Relaxed surfaces of LiRh2Si2 (P4/mbm)

Miller indices refer to the conventional cell with roughly a = 7.0 Å, c = 2.7 Å. A slab's termination, or an adsorbate's site, needn't be the most stable one. Unless it was free, the lattice is the bulk crystal's, which may come from another functional.

A (211) slab with Li5Rh2 beyond the crystal's formula (Li24Rh40Si38), relaxed in r2SCAN:
102
Lattice="8.8775 0 0 3.3762 14.6262 0 0 0 24.6359" pbc="T T F"
Li 12.132 14.56 7.079
Li 10.354 7.231 7.158
Li 3.9 10.187 7.541
Li 5.871 3.886 7.778
Li 7.538 11.2 7.878
Si 2.266 2.878 8.013
Si 5.124 6.524 7.969
Si 6.822 13.846 8.005
Rh 7.577 6.316 8.091
Rh 9.255 13.659 8.073
Si 6.677 1.271 8.179
Si 8.319 8.6 8.225
Rh 8.675 2.675 8.335
Si 9.555 4.948 8.31
Si 11.25 12.272 8.268
Rh 3.139 5.155 8.424
Rh 10.114 10.127 8.354
Rh 4.791 12.613 8.44
Rh 4.257 1.449 8.556
Rh 6.013 8.635 8.676
Li 1.588 0.641 9.173
Li 3.289 8.014 9.231
Si 5.612 10.726 9.728
Si 4.062 3.444 9.87
Rh 9.516 7.081 9.921
Rh 11.246 14.384 9.907
Li 7.713 4.558 10.146
Si 8.671 14.497 10.123
Si 7.049 7.155 10.196
Rh 3.241 10.894 10.221
Li 9.413 11.93 10.182
Rh 1.593 3.56 10.29
Rh 5.054 5.697 10.371
Si 10.255 9.349 10.435
Rh 6.762 12.953 10.368
Si 8.604 2.008 10.468
Rh 6.127 2.172 10.505
Si 2.568 5.766 10.6
Rh 7.784 9.512 10.608
Si 4.292 13.065 10.631
Li 3.314 1.265 11.25
Li 5.04 8.597 11.263
Rh 0.618 0.393 12.042
Si 5.866 4.119 12.04
Rh 2.266 7.704 12.025
Si 6.991 0.464 12.069
Si 8.675 7.807 12.142
Si 7.571 11.421 12.058
Rh 3.444 4.065 12.205
Rh 5.137 11.358 12.165
Li 9.475 5.268 12.32
Li 11.219 12.533 12.316
Rh 8.372 13.736 12.431
Rh 6.679 6.443 12.471
Si 3.141 9.994 12.494
Si 1.449 2.71 12.567
Rh 7.823 2.782 12.594
Si 4.246 6.38 12.577
Rh 9.55 10.097 12.611
Si 5.95 13.681 12.596
Li 5.126 1.91 13.386
Li 6.777 9.204 13.373
Si 7.524 4.736 14.005
Rh 4.032 8.289 14.028
Si 9.249 12.035 14.036
Rh 2.314 1.003 14.131
Si 8.714 1.166 14.168
Si 10.439 8.452 14.201
Rh 5.054 4.847 14.268
Rh 6.763 12.104 14.265
Rh 10.224 14.24 14.345
Rh 8.576 6.907 14.415
Si 4.768 10.645 14.439
Si 3.146 3.303 14.513
Li 2.404 5.871 14.454
Li 4.104 13.243 14.49
Rh 9.448 3.417 14.729
Rh 11.178 10.72 14.715
Si 7.754 14.357 14.766
Si 6.205 7.075 14.908
Li 8.528 9.787 15.405
Li 6.852 2.534 15.463
Rh 5.804 9.165 15.96
Rh 4.183 1.725 16.08
Rh 7.025 5.188 16.196
Rh 8.678 12.646 16.212
Rh 8.643 0.5 16.301
Rh 10.58 7.674 16.282
Si 11.139 12.853 16.326
Si 9.444 5.529 16.367
Si 3.497 9.201 16.41
Si 1.763 1.903 16.457
Rh 4.24 11.485 16.545
Si 6.174 0.297 16.623
Si 4.995 3.955 16.631
Rh 2.562 4.142 16.563
Si 6.693 11.277 16.667
Li 4.278 6.601 16.757
Li 5.945 13.915 16.858
Li 7.916 7.614 17.094
Li 10.34 10.57 17.478
Li 8.562 3.241 17.557

A (211) slab with Li4Rh2 beyond the crystal's formula (Li13Rh20Si18), relaxed in r2SCAN:
51
Lattice="7.5054 0 0 -1.9967 8.65 0 0 0 24.6359" pbc="T T F"
Li -1.851 8.402 7.134
Li 4.203 1.479 7.543
Li 2.403 4.793 7.871
Si -0.034 3.456 7.976
Rh -0.323 5.898 8.126
Si 4.782 6.15 8.233
Si 0.532 8.166 8.291
Rh 1.637 1.793 8.446
Rh 2.872 7.54 8.358
Rh 5.231 3.894 8.69
Li 6.47 1.354 9.21
Si 3.288 3.03 9.716
Rh -1.499 7.684 9.919
Rh 3.681 0.69 10.224
Si -1.065 5.238 10.216
Li 1.291 6.483 10.209
Rh 0.865 3.693 10.358
Si 3.621 7.86 10.428
Si 1.317 1.231 10.635
Rh 3.975 5.419 10.632
Li 5.507 2.954 11.254
Rh 6.992 0.468 12.015
Rh 2.795 2.462 12.142
Si 2.159 4.805 12.094
Si 5.463 6.7 12.131
Li 0.258 8.08 12.318
Si 4.556 0.81 12.505
Si 0.354 2.705 12.542
Rh -0.281 5.048 12.493
Rh 3.027 7.042 12.62
Li 4.512 4.557 13.382
Rh 6.044 2.091 14.004
Si 1.197 6.279 14
Si 4.401 8.3 14.208
Rh 1.649 3.817 14.278
Li 1.223 1.027 14.427
Si 3.578 2.272 14.42
Rh -1.167 6.82 14.412
Rh 2.016 8.477 14.717
Si -0.775 4.481 14.92
Li 3.55 6.156 15.426
Rh 4.788 3.616 15.946
Rh 0.877 5.717 16.19
Si -0.015 7.994 16.345
Rh 5.15 8.62 16.277
Si 5.237 1.36 16.403
Rh 2.836 1.612 16.51
Si 2.548 4.054 16.66
Li 0.111 2.717 16.765
Li 5.816 6.031 17.093
Li 2.368 7.758 17.501

A (211) slab with Si2 beyond the crystal's formula (Li20Rh40Si42), relaxed in r2SCAN:
102
Lattice="8.8775 0 0 3.3762 14.6262 0 0 0 24.6359" pbc="T T F"
Li 10.492 7.199 7.087
Li 5.815 3.886 7.616
Si 12.073 14.508 7.724
Li 7.624 11.174 7.75
Si 2.442 2.843 7.948
Rh 7.671 6.337 8.028
Si 5.239 6.478 7.998
Si 4.03 10.182 7.967
Rh 9.479 13.717 7.986
Si 7.008 13.806 8.089
Si 6.703 1.366 8.205
Rh 8.895 2.369 8.203
Si 9.595 4.856 8.223
Si 8.407 8.586 8.155
Si 11.236 12.135 8.176
Rh 10.422 9.903 8.317
Rh 3.187 5.137 8.387
Rh 4.796 12.622 8.396
Rh 5.998 8.749 8.525
Rh 4.344 1.448 8.551
Li 1.756 0.633 9.239
Li 3.336 7.945 9.161
Si 5.751 10.76 9.829
Si 4.108 3.449 9.879
Rh 9.57 7.113 9.915
Li 7.688 4.486 9.999
Si 7.023 7.162 10.085
Li 9.397 11.861 10.095
Rh 11.184 14.319 10.055
Si 8.701 14.437 10.102
Rh 1.628 3.528 10.192
Rh 3.307 10.9 10.242
Si 8.624 1.979 10.434
Rh 5.049 5.705 10.367
Rh 6.721 12.985 10.397
Rh 6.124 2.114 10.544
Si 10.329 9.343 10.487
Rh 7.831 9.478 10.488
Si 2.567 5.755 10.557
Si 4.286 13.064 10.659
Li 5.043 8.604 11.232
Li 3.394 1.253 11.266
Si 5.86 4.101 11.982
Rh 2.319 7.699 12.047
Si 7.54 11.388 12.028
Rh 0.609 0.376 12.081
Si 8.688 7.793 12.091
Si 6.983 0.513 12.201
Rh 3.419 4.09 12.198
Li 9.486 5.236 12.249
Rh 5.113 11.37 12.229
Si 1.457 2.662 12.435
Rh 6.704 6.431 12.407
Li 11.208 12.565 12.387
Rh 8.397 13.71 12.438
Si 3.128 10.007 12.545
Rh 7.832 2.798 12.555
Si 4.276 6.413 12.608
Rh 9.497 10.102 12.589
Si 5.956 13.7 12.654
Li 5.046 1.922 13.37
Li 6.774 9.197 13.404
Si 7.531 4.737 13.977
Rh 2.316 1.06 14.092
Rh 3.985 8.322 14.147
Si 10.365 8.458 14.149
Si 9.25 12.046 14.079
Si 8.694 1.195 14.202
Rh 5.095 4.815 14.239
Rh 6.768 12.096 14.269
Rh 8.51 6.901 14.394
Rh 10.188 14.272 14.444
Si 3.115 3.364 14.534
Li 2.419 5.94 14.541
Rh 9.51 3.481 14.581
Si 4.793 10.639 14.551
Li 4.128 13.315 14.637
Rh 11.125 10.688 14.72
Si 6.065 7.04 14.806
Si 7.708 14.352 14.757
Li 6.684 2.541 15.397
Li 8.481 9.856 15.475
Rh 4.097 1.726 16.084
Rh 5.819 9.051 16.111
Rh 7.021 5.179 16.24
Rh 8.63 12.664 16.249
Rh 10.272 7.897 16.319
Rh 8.423 0.806 16.433
Si 1.738 1.808 16.431
Si 11.099 12.945 16.413
Si 4.808 3.995 16.546
Si 9.458 5.666 16.46
Si 3.41 9.215 16.481
Si 6.578 11.323 16.638
Rh 4.145 11.464 16.608
Si 5.998 0.332 16.688
Rh 2.338 4.084 16.65
Si 7.787 7.618 16.669
Si 8.621 3.293 16.912
Li 4.193 6.627 16.886
Li 6.001 13.915 17.02
Li 10.202 10.601 17.549

A (211) slab with LiSi8 beyond the crystal's formula (Li11Rh20Si28), relaxed in r2SCAN:
59
Lattice="7.5054 0 0 -1.9967 8.65 0 0 0 25.2521" pbc="T T F"
Li 5.881 2.449 6.931
Li 1.365 6.116 6.879
Si 5.548 7.656 7.007
Si 3.052 3.531 7.116
Si 3.465 1.135 7.304
Si 1.08 1.24 7.4
Si -1.128 5.237 7.502
Si 3.202 8.048 7.62
Rh 0.697 3.585 7.696
Rh 3.988 5.604 7.788
Rh 6.977 0.374 9.128
Si 2.244 4.772 9.241
Li 0.272 7.966 9.247
Rh 2.675 2.3 9.361
Si 5.402 6.647 9.479
Si 4.573 0.843 9.705
Li 4.865 3.922 9.74
Rh -0.159 5.175 9.733
Si 0.263 2.682 9.82
Rh 2.973 7.078 9.869
Rh 6.027 1.928 11.301
Si 1.211 6.34 11.326
Li 1.278 0.879 11.511
Rh 1.74 3.87 11.461
Si 4.452 8.203 11.475
Si 3.57 2.299 11.653
Rh -1.234 6.635 11.754
Si -0.692 4.191 11.874
Rh 2.044 8.548 11.974
Li 3.512 6.008 12.626
Rh 4.98 3.468 13.278
Si 0.211 7.825 13.378
Rh 0.752 5.382 13.498
Si 5.45 1.067 13.599
Li 0.237 2.487 13.741
Si 2.572 3.813 13.777
Rh 5.284 8.147 13.791
Si 5.813 5.676 13.926
Rh 2.993 1.438 13.952
Si 1.252 0.684 15.432
Rh 4.051 4.938 15.383
Si 4.448 2.523 15.547
Rh -0.322 6.841 15.519
Li 2.159 8.095 15.512
Si 1.622 5.369 15.773
Rh 6.345 1.066 15.891
Li -0.753 4.05 16.005
Si 4.78 7.244 16.011
Rh 2.044 2.992 16.124
Rh 3.036 6.412 17.464
Si 3.822 3.968 17.632
Rh -1.178 8.431 17.556
Si 0.646 6.779 17.75
Si 0.436 2.126 17.852
Si 5.556 2.231 17.948
Si 3.972 8.485 18.136
Si 1.476 4.36 18.245
Li 3.14 0.918 18.321
Li 5.659 5.901 18.373
